Relaxed structures from a DFT study of S substituting for Sc at the Σ11 (113)[1-10] symmetric tilt grain boundary in L12 Al3Sc

They can include metastable forms and reference structures, such as a clean host or a free molecule. Learned potentials proposed many of the starting structures, and made any amorphous part.

A periodic cell (Al132SSc43), relaxed in r2SCAN with the first 24 atoms held:
176
Lattice="11.5587 0 0 -2.8897 9.5839 0 0 0 27.6791" pbc="T T T"
Al 4.335 4.705 0
Al 10.114 4.705 0
Sc 1.445 4.833 0
Sc 7.224 4.833 0
Al 0.033 9.565 0
Al 2.856 9.565 0
Al 5.812 9.565 0
Al 8.636 9.565 0
Al -0.01 2.573 1.354
Al 2.9 2.573 1.354
Al 5.769 2.573 1.354
Al 8.679 2.573 1.354
Al 1.445 7.404 1.386
Al 7.224 7.404 1.386
Sc -1.445 7.397 1.471
Sc 4.335 7.397 1.471
Sc -1.445 7.397 26.208
Sc 4.335 7.397 26.208
Al -0.01 2.573 26.325
Al 2.9 2.573 26.325
Al 5.769 2.573 26.325
Al 8.679 2.573 26.325
Al 1.445 7.404 26.293
Al 7.224 7.404 26.293
Sc 4.333 0.41 2.614
Sc 10.11 0.411 2.616
Al 1.443 0.465 2.558
Al 7.221 0.465 2.561
Al 0.005 5.189 2.553
Al 2.881 5.19 2.554
Al 5.785 5.19 2.553
Al 8.658 5.19 2.552
Sc 1.441 3.048 3.835
Al 4.331 3.048 3.804
Sc 7.221 3.047 3.835
Al 10.109 3.047 3.811
Al 8.662 7.844 3.849
Al 0.001 7.845 3.854
Al 2.884 7.843 3.858
Al 5.776 7.844 3.853
Sc -1.452 5.661 5.032
Sc 4.33 5.655 5.048
Al 7.222 5.667 5.046
Al -0.007 0.874 5.063
Al 2.882 0.868 5.066
Al 5.777 0.872 5.07
Al 8.657 0.875 5.07
Al 1.436 5.666 5.053
Al -0.013 3.492 6.304
Al 2.877 3.486 6.297
Al 5.777 3.489 6.297
Al 8.666 3.491 6.305
Al -1.447 8.269 6.311
Sc 1.442 8.28 6.322
Al 4.328 8.279 6.319
Sc 7.219 8.282 6.302
Sc 1.43 1.301 7.519
Al 4.316 1.312 7.543
Sc 7.203 1.317 7.541
Al 10.098 1.314 7.53
Al -0.012 6.093 7.538
Al 2.88 6.099 7.543
Al 5.779 6.106 7.533
Al 8.668 6.095 7.53
Sc 4.336 3.935 8.738
Al 1.436 3.898 8.784
Al 7.21 3.928 8.793
Sc 10.11 3.918 8.812
Al -0.006 8.724 8.778
Al 2.874 8.733 8.793
Al 5.773 8.726 8.765
Al 8.66 8.714 8.759
Al -0.004 1.737 9.978
Al 2.896 1.735 10.022
Al 8.624 1.753 9.995
Al -1.445 6.524 10.027
Al 4.346 6.545 10.023
Sc 1.438 6.556 10.017
Sc 7.226 6.556 9.999
Al 5.706 1.776 10.079
Al 2.935 4.41 11.133
Sc -1.466 9.129 11.207
Sc 4.342 9.165 11.221
Al 0.028 4.363 11.28
Al 5.756 4.359 11.295
Al 8.63 4.402 11.279
Al 7.213 9.141 11.275
Al 1.428 9.231 11.374
Sc 10.042 2.21 12.378
Al 1.301 2.037 12.462
Al 7.044 2.181 12.485
Al -0.002 6.978 12.484
Al 2.898 7.008 12.474
Al 5.774 7.018 12.476
Al 8.673 7.011 12.49
S 3.368 3.032 12.958
Al 0.014 0.001 13.846
Al 8.633 0.047 13.84
Sc 7.242 4.786 13.839
Al -1.436 4.88 13.84
Al -0.051 9.455 13.84
Al 2.951 9.522 13.843
Sc 1.46 4.729 13.855
Al 4.403 5.062 13.923
Sc 4.363 2.221 15.152
Al 7.266 2.182 15.188
Al 0.002 6.997 15.195
Al 2.901 7.02 15.204
Al 8.705 7.006 15.203
Al 5.831 7.075 15.193
Sc 10.147 2.195 15.315
Al 1.426 2.186 15.352
Al 0.013 4.41 16.412
Al 2.897 4.392 16.42
Al 5.793 4.392 16.372
Al 8.674 4.393 16.397
Al 7.244 9.133 16.419
Al 1.46 9.158 16.368
Sc -1.428 9.169 16.467
Sc 4.352 9.183 16.461
Al 5.791 1.763 17.646
Al 4.348 6.54 17.646
Al 2.924 1.746 17.68
Al 0.019 1.75 17.713
Al 8.684 1.751 17.69
Al -1.433 6.545 17.665
Sc 7.236 6.538 17.674
Sc 1.457 6.555 17.675
Al 1.459 3.921 18.885
Sc 4.352 3.936 18.888
Al 7.236 3.927 18.891
Sc 10.123 3.931 18.888
Al 0.015 8.722 18.906
Al 2.896 8.724 18.9
Al 5.793 8.714 18.91
Al 8.677 8.717 18.914
Al 4.346 1.32 20.14
Sc 7.231 1.315 20.134
Al 0.01 6.099 20.147
Al 2.902 6.102 20.143
Al 5.789 6.1 20.144
Al 8.679 6.1 20.148
Sc 1.46 1.313 20.151
Al 10.123 1.32 20.163
Al 0.006 3.495 21.378
Al 2.898 3.496 21.375
Al 5.787 3.494 21.373
Al 8.676 3.496 21.378
Al -1.436 8.277 21.37
Sc 1.454 8.287 21.369
Al 4.342 8.278 21.363
Sc 7.232 8.283 21.376
Al 0.009 0.875 22.615
Al 2.895 0.877 22.612
Al 5.791 0.877 22.609
Al 8.672 0.879 22.61
Sc -1.439 5.663 22.642
Al 1.451 5.67 22.63
Sc 4.341 5.662 22.637
Al 7.231 5.668 22.631
Sc 1.449 3.05 23.844
Sc 7.227 3.049 23.844
Al 0.007 7.848 23.827
Al 2.891 7.844 23.826
Al 5.785 7.847 23.826
Al 8.671 7.846 23.828
Al 4.338 3.05 23.869
Al 10.118 3.049 23.87
Sc 4.339 0.413 25.063
Sc 10.116 0.412 25.064
Al 1.448 0.466 25.122
Al 7.227 0.466 25.12
Al 0.011 5.191 25.125
Al 2.883 5.192 25.125
Al 5.79 5.19 25.126
Al 8.663 5.191 25.126

A periodic cell (Al132SSc43), relaxed in r2SCAN with the first 24 atoms held:
176
Lattice="11.5587 0 0 -2.8897 9.5839 0 0 0 27.6791" pbc="T T T"
Al 4.335 4.705 0
Al 10.114 4.705 0
Sc 1.445 4.833 0
Sc 7.224 4.833 0
Al 0.033 9.565 0
Al 2.856 9.565 0
Al 5.812 9.565 0
Al 8.636 9.565 0
Al -0.01 2.573 1.354
Al 2.9 2.573 1.354
Al 5.769 2.573 1.354
Al 8.679 2.573 1.354
Al 1.445 7.404 1.386
Al 7.224 7.404 1.386
Sc -1.445 7.397 1.471
Sc 4.335 7.397 1.471
Sc -1.445 7.397 26.208
Sc 4.335 7.397 26.208
Al -0.01 2.573 26.325
Al 2.9 2.573 26.325
Al 5.769 2.573 26.325
Al 8.679 2.573 26.325
Al 1.445 7.404 26.293
Al 7.224 7.404 26.293
Al 0.008 5.19 2.547
Al 2.883 5.19 2.545
Al 5.788 5.19 2.545
Al 8.66 5.191 2.547
Sc 4.333 0.412 2.609
Sc 10.113 0.412 2.61
Al 1.444 0.466 2.55
Al 7.223 0.466 2.552
Sc 1.445 3.048 3.822
Al 4.335 3.049 3.798
Sc 7.225 3.049 3.828
Al 10.113 3.051 3.801
Al 0.002 7.845 3.845
Al 2.888 7.846 3.846
Al 5.782 7.844 3.844
Al 8.665 7.844 3.844
Sc -1.447 5.664 5.029
Al 1.445 5.666 5.035
Sc 4.338 5.66 5.027
Al 7.226 5.667 5.038
Al 0.001 0.877 5.056
Al 2.887 0.875 5.055
Al 5.782 0.875 5.056
Al 8.664 0.875 5.056
Al -0.002 3.495 6.287
Al 2.89 3.493 6.281
Al 5.783 3.495 6.284
Al 8.668 3.496 6.292
Al -1.446 8.273 6.301
Sc 1.445 8.279 6.295
Al 4.338 8.274 6.301
Sc 7.224 8.28 6.289
Sc 1.446 1.309 7.516
Al 4.336 1.316 7.501
Sc 7.223 1.309 7.519
Al 10.11 1.315 7.502
Al -0.004 6.093 7.517
Al 2.897 6.096 7.511
Al 5.783 6.099 7.524
Al 8.666 6.098 7.525
Sc 4.344 3.927 8.748
Al 1.44 3.925 8.755
Al 7.223 3.926 8.778
Sc 10.107 3.931 8.776
Al 0.005 8.716 8.756
Al 2.896 8.713 8.755
Al 5.793 8.716 8.757
Al 8.666 8.709 8.756
Al -0.04 1.723 9.925
Al 5.782 1.748 9.96
Al 2.885 1.752 9.95
Al 8.657 1.752 9.968
Al -1.435 6.537 10.021
Sc 1.45 6.545 9.964
Al 4.34 6.547 10.005
Sc 7.225 6.536 10.014
Al 2.876 4.434 11.195
Sc -1.427 9.179 11.207
Sc 4.344 9.193 11.211
Al 0.031 4.407 11.293
Al 5.743 4.399 11.303
Al 8.659 4.402 11.274
Al 1.462 9.087 11.262
Al 7.241 9.128 11.28
Sc 4.313 2.125 12.322
Al 1.334 2.196 12.267
Sc 10.08 2.193 12.345
Al 7.201 2.202 12.448
Al 0.037 6.956 12.484
Al 2.892 6.989 12.472
Al 8.721 7.013 12.491
Al 5.795 7.054 12.48
Al 5.816 0.016 13.839
Al 8.625 0.04 13.838
Al 0.064 0.108 13.838
S 2.62 3.395 13.835
Al -1.29 4.846 13.838
Sc 7.246 4.796 13.838
Al 4.357 5.079 13.838
Al 0.001 9.445 13.837
Al 7.196 2.203 15.228
Al 0.035 6.956 15.193
Al 2.892 6.991 15.204
Al 8.72 7.014 15.187
Al 5.794 7.056 15.195
Sc 10.076 2.194 15.331
Sc 4.309 2.128 15.354
Al 1.329 2.2 15.408
Al 0.03 4.409 16.384
Al 5.743 4.4 16.375
Al 8.657 4.403 16.404
Al 1.46 9.088 16.414
Al 7.24 9.128 16.396
Al 2.874 4.437 16.483
Sc -1.429 9.182 16.469
Sc 4.342 9.195 16.467
Al 2.883 1.753 17.728
Al 5.779 1.75 17.717
Al 8.655 1.753 17.71
Al -1.435 6.54 17.655
Sc 1.449 6.547 17.714
Al 4.338 6.549 17.673
Sc 7.224 6.537 17.663
Al -0.042 1.726 17.751
Al 1.439 3.927 18.923
Sc 4.343 3.93 18.93
Al 7.222 3.928 18.9
Sc 10.106 3.931 18.902
Al 0.002 8.716 18.921
Al 2.894 8.715 18.923
Al 5.79 8.716 18.92
Al 8.665 8.71 18.921
Sc 1.445 1.311 20.161
Al 4.336 1.317 20.176
Sc 7.223 1.311 20.158
Al 10.109 1.316 20.176
Al -0.006 6.095 20.16
Al 2.897 6.097 20.167
Al 5.782 6.101 20.153
Al 8.665 6.099 20.153
Al -0.003 3.497 21.391
Al 2.888 3.495 21.397
Al 5.781 3.497 21.394
Al 8.667 3.497 21.387
Al -1.447 8.273 21.375
Sc 1.444 8.279 21.383
Al 4.337 8.274 21.376
Sc 7.223 8.28 21.389
Al 0.001 0.877 22.622
Al 2.887 0.876 22.623
Al 5.783 0.875 22.622
Al 8.664 0.877 22.623
Sc -1.448 5.664 22.649
Al 1.444 5.667 22.644
Al 7.225 5.667 22.639
Sc 4.337 5.661 22.652
Al 0.002 7.845 23.833
Al 2.888 7.845 23.832
Al 5.781 7.845 23.833
Al 8.665 7.844 23.835
Sc 1.444 3.048 23.856
Al 4.334 3.049 23.88
Sc 7.224 3.05 23.85
Al 10.113 3.051 23.878
Sc 4.334 0.412 25.068
Sc 10.114 0.412 25.069
Al 1.445 0.467 25.13
Al 7.223 0.468 25.128
Al 0.008 5.19 25.131
Al 2.88 5.191 25.133
Al 5.788 5.189 25.134
Al 8.659 5.192 25.132

A periodic cell (Al132SSc43), relaxed in r2SCAN with the first 24 atoms held:
176
Lattice="11.5587 0 0 -2.8897 9.5839 0 0 0 27.6791" pbc="T T T"
Al 4.335 4.705 0
Al 10.114 4.705 0
Sc 1.445 4.833 0
Sc 7.224 4.833 0
Al 0.033 9.565 0
Al 2.856 9.565 0
Al 5.812 9.565 0
Al 8.636 9.565 0
Al -0.01 2.573 1.354
Al 2.9 2.573 1.354
Al 5.769 2.573 1.354
Al 8.679 2.573 1.354
Al 1.445 7.404 1.386
Al 7.224 7.404 1.386
Sc -1.445 7.397 1.471
Sc 4.335 7.397 1.471
Sc -1.445 7.397 26.208
Sc 4.335 7.397 26.208
Al -0.01 2.573 26.325
Al 2.9 2.573 26.325
Al 5.769 2.573 26.325
Al 8.679 2.573 26.325
Al 1.445 7.404 26.293
Al 7.224 7.404 26.293
Al 0.016 5.192 2.548
Sc 4.342 0.415 2.612
Sc 10.123 0.415 2.614
Al 1.453 0.467 2.558
Al 7.233 0.468 2.554
Al 2.892 5.193 2.554
Al 5.797 5.193 2.555
Al 8.67 5.191 2.552
Sc 1.458 3.053 3.826
Al 4.348 3.057 3.808
Sc 7.24 3.051 3.836
Al 10.13 3.055 3.805
Al 0.013 7.849 3.844
Al 2.901 7.85 3.846
Al 5.796 7.85 3.849
Al 8.677 7.848 3.85
Sc -1.424 5.668 5.034
Al 1.467 5.67 5.042
Sc 4.357 5.675 5.047
Al 0.025 0.881 5.066
Al 2.904 0.885 5.063
Al 5.8 0.881 5.06
Al 8.691 0.881 5.065
Al 7.245 5.678 5.05
Al 0.03 3.498 6.295
Al 2.918 3.5 6.296
Al 5.805 3.507 6.297
Al 8.703 3.509 6.303
Al -1.427 8.282 6.305
Sc 1.466 8.284 6.279
Al 4.358 8.29 6.318
Sc 7.244 8.295 6.303
Sc 1.482 1.314 7.542
Al 4.373 1.322 7.51
Sc 7.268 1.327 7.507
Al 10.145 1.325 7.534
Al 0.031 6.106 7.515
Al 2.923 6.117 7.526
Al 5.811 6.122 7.542
Al 8.7 6.116 7.528
Al 0.022 8.706 8.722
Al 1.497 3.925 8.778
Al 7.278 3.941 8.779
Sc 4.372 3.964 8.775
Sc 10.171 3.954 8.792
Al 2.941 8.723 8.774
Al 5.772 8.744 8.845
Al 8.679 8.726 8.775
Al 5.868 1.763 9.893
Al 2.976 1.745 9.994
Al 8.721 1.724 10.002
Al 0.064 1.762 9.983
Sc 1.48 6.521 9.976
Sc 7.269 6.541 10.004
Al -1.399 6.568 10.032
Al 4.366 6.621 10.069
Al 1.441 9.08 11.094
Sc -1.414 9.191 11.22
Al 0.077 4.416 11.278
Al 2.956 4.363 11.288
Al 5.841 4.4 11.262
Al 8.756 4.445 11.28
Al 7.165 9.144 11.302
S 6.406 0.176 12.046
Sc 4.507 2.147 12.387
Sc 10.27 2.226 12.377
Al 7.457 2.3 12.385
Al 2.948 6.932 12.443
Al 1.579 2.172 12.465
Al 0.068 7.048 12.497
Al 8.69 7.038 12.484
Al 5.778 7.053 12.456
Al 0.053 0.006 13.849
Sc 7.221 4.758 13.836
Al -1.447 4.883 13.842
Al 4.327 4.863 13.847
Sc 1.432 4.717 13.855
Al -0.054 9.577 13.868
Al 5.829 9.553 13.857
Al 2.739 9.568 14.2
Al 1.335 2.16 15.23
Al 7.094 2.164 15.181
Al -0.037 7 15.197
Al 2.863 6.992 15.174
Al 5.738 6.994 15.159
Al 8.654 7.016 15.186
Sc 4.203 2.181 15.344
Sc 10.017 2.18 15.298
Al -0.043 4.378 16.393
Al 2.826 4.389 16.41
Al 5.737 4.378 16.388
Al 8.604 4.388 16.39
Al 7.198 9.117 16.396
Al 1.376 9.119 16.523
Sc -1.475 9.162 16.482
Sc 4.314 9.158 16.474
Al 4.297 6.525 17.647
Al -0.053 1.729 17.69
Al 2.825 1.739 17.725
Al 5.739 1.743 17.702
Al 8.612 1.739 17.69
Al -1.485 6.525 17.657
Sc 1.409 6.523 17.685
Sc 7.187 6.53 17.666
Al 1.4 3.916 18.904
Sc 4.293 3.924 18.884
Al 7.181 3.916 18.893
Sc 10.069 3.916 18.878
Al -0.04 8.696 18.937
Al 2.857 8.697 18.929
Al 5.752 8.702 18.911
Al 8.631 8.7 18.916
Sc 7.193 1.301 20.149
Al 5.746 6.09 20.145
Al 8.638 6.086 20.146
Sc 1.405 1.3 20.157
Al 4.3 1.308 20.16
Al 10.077 1.309 20.156
Al -0.036 6.086 20.151
Al 2.86 6.088 20.152
Al -0.031 3.486 21.379
Al 2.864 3.487 21.382
Al 5.749 3.487 21.377
Al 8.642 3.487 21.375
Al -1.473 8.265 21.378
Sc 1.419 8.273 21.386
Al 4.31 8.266 21.373
Sc 7.198 8.273 21.376
Al -0.02 0.872 22.617
Al 2.867 0.871 22.617
Al 5.762 0.871 22.615
Al 8.646 0.87 22.614
Sc -1.467 5.655 22.642
Al 1.423 5.66 22.634
Sc 4.314 5.656 22.642
Al 7.203 5.66 22.63
Sc 1.43 3.045 23.847
Sc 7.21 3.045 23.844
Al -0.012 7.84 23.83
Al 2.874 7.84 23.832
Al 5.769 7.841 23.828
Al 8.652 7.84 23.83
Al 4.319 3.047 23.872
Al 10.099 3.045 23.873
Sc 4.325 0.41 25.065
Sc 10.104 0.409 25.065
Al 1.435 0.464 25.126
Al 7.215 0.465 25.123
Al -0.001 5.187 25.127
Al 2.872 5.189 25.129
Al 5.778 5.186 25.127
Al 8.651 5.189 25.128

A periodic cell (Al132SSc43), relaxed in r2SCAN with the first 24 atoms held:
176
Lattice="11.5587 0 0 -2.8897 9.5839 0 0 0 27.6791" pbc="T T T"
Al 4.335 4.705 0
Al 10.114 4.705 0
Sc 1.445 4.833 0
Sc 7.224 4.833 0
Al 0.033 9.565 0
Al 2.856 9.565 0
Al 5.812 9.565 0
Al 8.636 9.565 0
Al -0.01 2.573 1.354
Al 2.9 2.573 1.354
Al 5.769 2.573 1.354
Al 8.679 2.573 1.354
Al 1.445 7.404 1.386
Al 7.224 7.404 1.386
Sc -1.445 7.397 1.471
Sc 4.335 7.397 1.471
Sc -1.445 7.397 26.208
Sc 4.335 7.397 26.208
Al -0.01 2.573 26.325
Al 2.9 2.573 26.325
Al 5.769 2.573 26.325
Al 8.679 2.573 26.325
Al 1.445 7.404 26.293
Al 7.224 7.404 26.293
Al 0.007 5.19 2.549
Sc 4.333 0.411 2.608
Sc 10.115 0.409 2.617
Al 1.445 0.465 2.555
Al 7.224 0.468 2.558
Al 2.883 5.19 2.55
Al 5.79 5.191 2.553
Al 8.659 5.192 2.553
Sc 1.444 3.047 3.83
Al 4.335 3.049 3.806
Al 10.114 3.049 3.803
Sc 7.226 3.054 3.843
Al 0 7.845 3.849
Al 2.889 7.845 3.849
Al 5.784 7.84 3.856
Al 8.666 7.841 3.856
Sc -1.447 5.661 5.033
Al 1.445 5.669 5.038
Sc 4.339 5.659 5.035
Al 0.004 0.873 5.07
Al 2.885 0.874 5.062
Al 5.78 0.874 5.057
Al 8.668 0.871 5.065
Al 7.226 5.672 5.065
Al -0.003 3.495 6.29
Al 2.891 3.496 6.289
Al 5.781 3.495 6.303
Al 8.672 3.492 6.303
Al -1.455 8.27 6.321
Sc 1.444 8.28 6.297
Al 4.347 8.262 6.317
Sc 7.224 8.279 6.309
Sc 1.441 1.319 7.531
Al 4.335 1.317 7.506
Sc 7.229 1.292 7.509
Al 10.113 1.295 7.53
Al -0.007 6.101 7.517
Al 2.894 6.101 7.517
Al 5.814 6.104 7.603
Al 8.637 6.105 7.603
Al 0.004 8.727 8.75
Al 1.445 3.937 8.77
Sc 4.32 3.934 8.762
Al 7.223 3.937 8.76
Sc 10.128 3.925 8.762
Al 2.885 8.72 8.75
Al 5.815 8.654 8.819
Al 8.638 8.66 8.818
Al 5.782 1.75 9.942
Al 8.663 1.746 9.957
Al 0 1.767 9.982
Al 2.894 1.772 9.968
Al -1.44 6.569 9.973
Sc 1.445 6.552 9.965
Al 4.332 6.568 9.977
Al 5.735 4.335 11.167
Al 8.707 4.339 11.16
Al 1.448 9.142 11.243
Al 7.225 9.145 11.211
Sc -1.413 9.23 11.202
Sc 4.303 9.231 11.2
Al 0.012 4.43 11.255
Al 2.881 4.425 11.26
S 7.226 6.207 11.447
Al 1.45 2.208 12.441
Sc 4.343 2.199 12.361
Al 7.224 2.222 12.424
Sc 10.108 2.246 12.374
Al 0.053 7.013 12.436
Al 2.838 7.007 12.435
Al 5.488 7.178 12.688
Al 8.958 7.186 12.689
Al 2.849 0.032 13.824
Al 5.818 0.034 13.825
Al 0.027 0.094 13.839
Al 8.639 0.093 13.835
Sc 1.443 4.764 13.815
Sc 7.224 4.798 13.815
Al -1.431 4.881 13.842
Al 4.318 4.875 13.84
Al 1.443 2.205 15.229
Al 7.215 2.208 15.216
Al -0.019 7.019 15.172
Al 2.905 7.019 15.171
Sc 4.327 2.194 15.309
Sc 10.11 2.192 15.317
Al 5.791 7.004 15.272
Al 8.655 7.003 15.273
Al 0.002 4.413 16.387
Al 2.884 4.415 16.385
Al 5.784 4.4 16.399
Al 8.66 4.401 16.403
Al 1.443 9.124 16.386
Al 7.222 9.137 16.428
Sc -1.446 9.188 16.447
Sc 4.331 9.19 16.447
Al 2.885 1.75 17.69
Al 0 1.753 17.697
Al 5.778 1.751 17.688
Al 8.663 1.753 17.697
Al -1.44 6.545 17.661
Sc 1.443 6.549 17.668
Al 4.326 6.546 17.66
Sc 7.222 6.545 17.702
Al 1.443 3.93 18.89
Sc 4.331 3.933 18.882
Al 7.222 3.926 18.896
Sc 10.114 3.935 18.886
Al 0.003 8.722 18.906
Al 2.882 8.722 18.905
Al 5.776 8.722 18.916
Al 8.667 8.723 18.916
Sc 1.445 1.315 20.148
Sc 7.221 1.315 20.146
Al 0 6.101 20.146
Al 2.886 6.1 20.146
Al 4.333 1.32 20.153
Al 10.112 1.32 20.157
Al 5.773 6.099 20.154
Al 8.671 6.099 20.155
Al -0.001 3.498 21.376
Al 2.888 3.498 21.377
Al 5.776 3.497 21.378
Al 8.669 3.497 21.379
Al -1.445 8.277 21.367
Sc 1.444 8.285 21.375
Al 4.331 8.277 21.368
Sc 7.222 8.283 21.378
Al 0.002 0.878 22.612
Al 2.887 0.879 22.612
Al 5.782 0.878 22.613
Al 8.665 0.879 22.613
Sc -1.445 5.663 22.642
Al 1.444 5.669 22.63
Sc 4.332 5.663 22.642
Al 7.223 5.668 22.634
Sc 1.444 3.05 23.845
Sc 7.223 3.05 23.847
Al 0.003 7.845 23.828
Al 2.886 7.846 23.829
Al 5.78 7.847 23.828
Al 8.666 7.846 23.829
Al 4.334 3.051 23.871
Al 10.113 3.05 23.871
Sc 4.334 0.413 25.064
Sc 10.114 0.413 25.064
Al 1.445 0.467 25.123
Al 7.223 0.467 25.123
Al 0.009 5.191 25.125
Al 2.88 5.191 25.127
Al 5.786 5.189 25.128
Al 8.659 5.191 25.128

A periodic cell (Al132SSc43), relaxed in r2SCAN with the first 24 atoms held:
176
Lattice="11.5587 0 0 -2.8897 9.5839 0 0 0 27.6791" pbc="T T T"
Al 4.335 4.705 0
Al 10.114 4.705 0
Sc 1.445 4.833 0
Sc 7.224 4.833 0
Al 0.033 9.565 0
Al 2.856 9.565 0
Al 5.812 9.565 0
Al 8.636 9.565 0
Al -0.01 2.573 1.354
Al 2.9 2.573 1.354
Al 5.769 2.573 1.354
Al 8.679 2.573 1.354
Al 1.445 7.404 1.386
Al 7.224 7.404 1.386
Sc -1.445 7.397 1.471
Sc 4.335 7.397 1.471
Sc -1.445 7.397 26.208
Sc 4.335 7.397 26.208
Al -0.01 2.573 26.325
Al 2.9 2.573 26.325
Al 5.769 2.573 26.325
Al 8.679 2.573 26.325
Al 1.445 7.404 26.293
Al 7.224 7.404 26.293
Sc 4.335 0.411 2.614
Sc 10.112 0.411 2.616
Al 1.445 0.466 2.557
Al 7.224 0.465 2.558
Al 0.008 5.189 2.553
Al 2.883 5.19 2.554
Al 5.788 5.189 2.554
Al 8.66 5.19 2.552
Al 4.335 3.048 3.809
Sc 7.224 3.047 3.836
Al 10.114 3.048 3.809
Sc 1.445 3.05 3.837
Al 8.666 7.844 3.849
Al 0.002 7.847 3.854
Al 2.887 7.844 3.856
Al 5.781 7.841 3.85
Sc -1.446 5.66 5.034
Sc 4.336 5.656 5.045
Al 7.224 5.665 5.048
Al 0.001 0.876 5.065
Al 2.889 0.877 5.07
Al 5.78 0.876 5.07
Al 8.666 0.875 5.067
Al 1.444 5.667 5.056
Al -0.003 3.494 6.306
Al 2.891 3.489 6.311
Al 5.777 3.489 6.31
Al 8.671 3.494 6.304
Al -1.445 8.273 6.308
Sc 1.445 8.286 6.317
Al 4.335 8.274 6.309
Sc 7.223 8.279 6.301
Sc 1.442 1.308 7.523
Sc 7.226 1.312 7.525
Al 10.113 1.319 7.523
Al -0.003 6.098 7.535
Al 2.892 6.095 7.543
Al 5.775 6.094 7.541
Al 8.671 6.097 7.532
Al 4.333 1.321 7.555
Al 1.453 3.913 8.802
Sc 4.333 3.932 8.8
Al 7.214 3.915 8.804
Sc 10.111 3.935 8.804
Al -0.02 8.716 8.759
Al 2.912 8.712 8.76
Al 5.786 8.713 8.755
Al 8.661 8.715 8.754
Al 0.001 1.752 9.979
Al 8.668 1.751 9.983
Al -1.448 6.532 10.02
Sc 1.449 6.546 10.009
Sc 7.218 6.545 10.008
Al 5.765 1.749 10.056
Al 2.901 1.75 10.051
Al 4.336 6.502 10.05
Sc -1.507 9.146 11.19
Sc 4.396 9.14 11.19
Al 1.448 9.19 11.155
Al 2.93 4.314 11.346
Al 0.021 4.393 11.284
Al 8.646 4.394 11.289
Al 7.224 9.138 11.26
Al 5.735 4.315 11.351
Al 1.466 2.183 12.439
Al 7.205 2.182 12.447
Sc 10.116 2.217 12.363
Al -0.016 7.005 12.468
Al 2.899 7.013 12.472
Al 5.788 7.005 12.487
Al 8.662 7.001 12.484
S 4.315 1.015 13.034
Al 8.708 0.072 13.826
Al 11.512 0.065 13.828
Sc 1.431 4.75 13.838
Sc 7.236 4.765 13.846
Al -1.447 4.884 13.834
Al 4.334 4.962 13.84
Al -0.342 9.356 13.891
Al 3.219 9.379 13.886
Al 1.401 2.18 15.207
Sc 4.334 2.189 15.176
Al 7.26 2.19 15.213
Al -0.004 6.981 15.213
Al 2.886 7.002 15.211
Al 5.764 7.045 15.188
Al 8.68 7.03 15.189
Sc 10.109 2.213 15.328
Al 0.013 4.391 16.401
Al 2.888 4.388 16.371
Al 5.774 4.401 16.365
Al 8.658 4.408 16.396
Al 1.442 9.138 16.444
Al 7.222 9.138 16.42
Sc -1.457 9.174 16.48
Sc 4.341 9.187 16.48
Al 4.333 6.539 17.641
Al 0.005 1.755 17.697
Al 2.889 1.756 17.666
Al 5.776 1.763 17.665
Al 8.66 1.759 17.697
Al -1.446 6.542 17.661
Sc 1.446 6.539 17.684
Sc 7.22 6.549 17.666
Al 1.447 3.923 18.89
Sc 4.332 3.936 18.867
Al 7.219 3.929 18.884
Sc 10.114 3.933 18.877
Al 0.002 8.718 18.916
Al 2.881 8.721 18.913
Al 5.782 8.718 18.915
Al 8.664 8.716 18.917
Sc 1.447 1.313 20.143
Al 4.334 1.323 20.139
Sc 7.22 1.316 20.141
Al -0.002 6.099 20.148
Al 2.891 6.098 20.142
Al 5.777 6.099 20.138
Al 8.669 6.101 20.145
Al 10.112 1.321 20.158
Al -0.001 3.497 21.374
Al 2.891 3.496 21.37
Al 5.777 3.496 21.369
Al 8.668 3.498 21.374
Al -1.446 8.278 21.369
Sc 1.444 8.286 21.372
Al 4.333 8.279 21.368
Sc 7.223 8.283 21.377
Al 0.003 0.878 22.611
Al 2.887 0.879 22.61
Al 5.783 0.879 22.609
Al 8.665 0.879 22.61
Sc -1.446 5.663 22.641
Al 1.445 5.669 22.628
Sc 4.334 5.663 22.635
Al 7.224 5.668 22.629
Sc 1.445 3.05 23.843
Sc 7.223 3.05 23.844
Al 0.003 7.846 23.827
Al 2.887 7.844 23.826
Al 5.781 7.846 23.826
Al 8.667 7.846 23.828
Al 10.114 3.05 23.87
Al 4.334 3.051 23.868
Sc 4.335 0.413 25.062
Sc 10.113 0.412 25.062
Al 1.445 0.466 25.121
Al 7.224 0.467 25.121
Al 0.008 5.19 25.125
Al 2.881 5.192 25.124
Al 5.788 5.189 25.124
Al 8.659 5.191 25.126
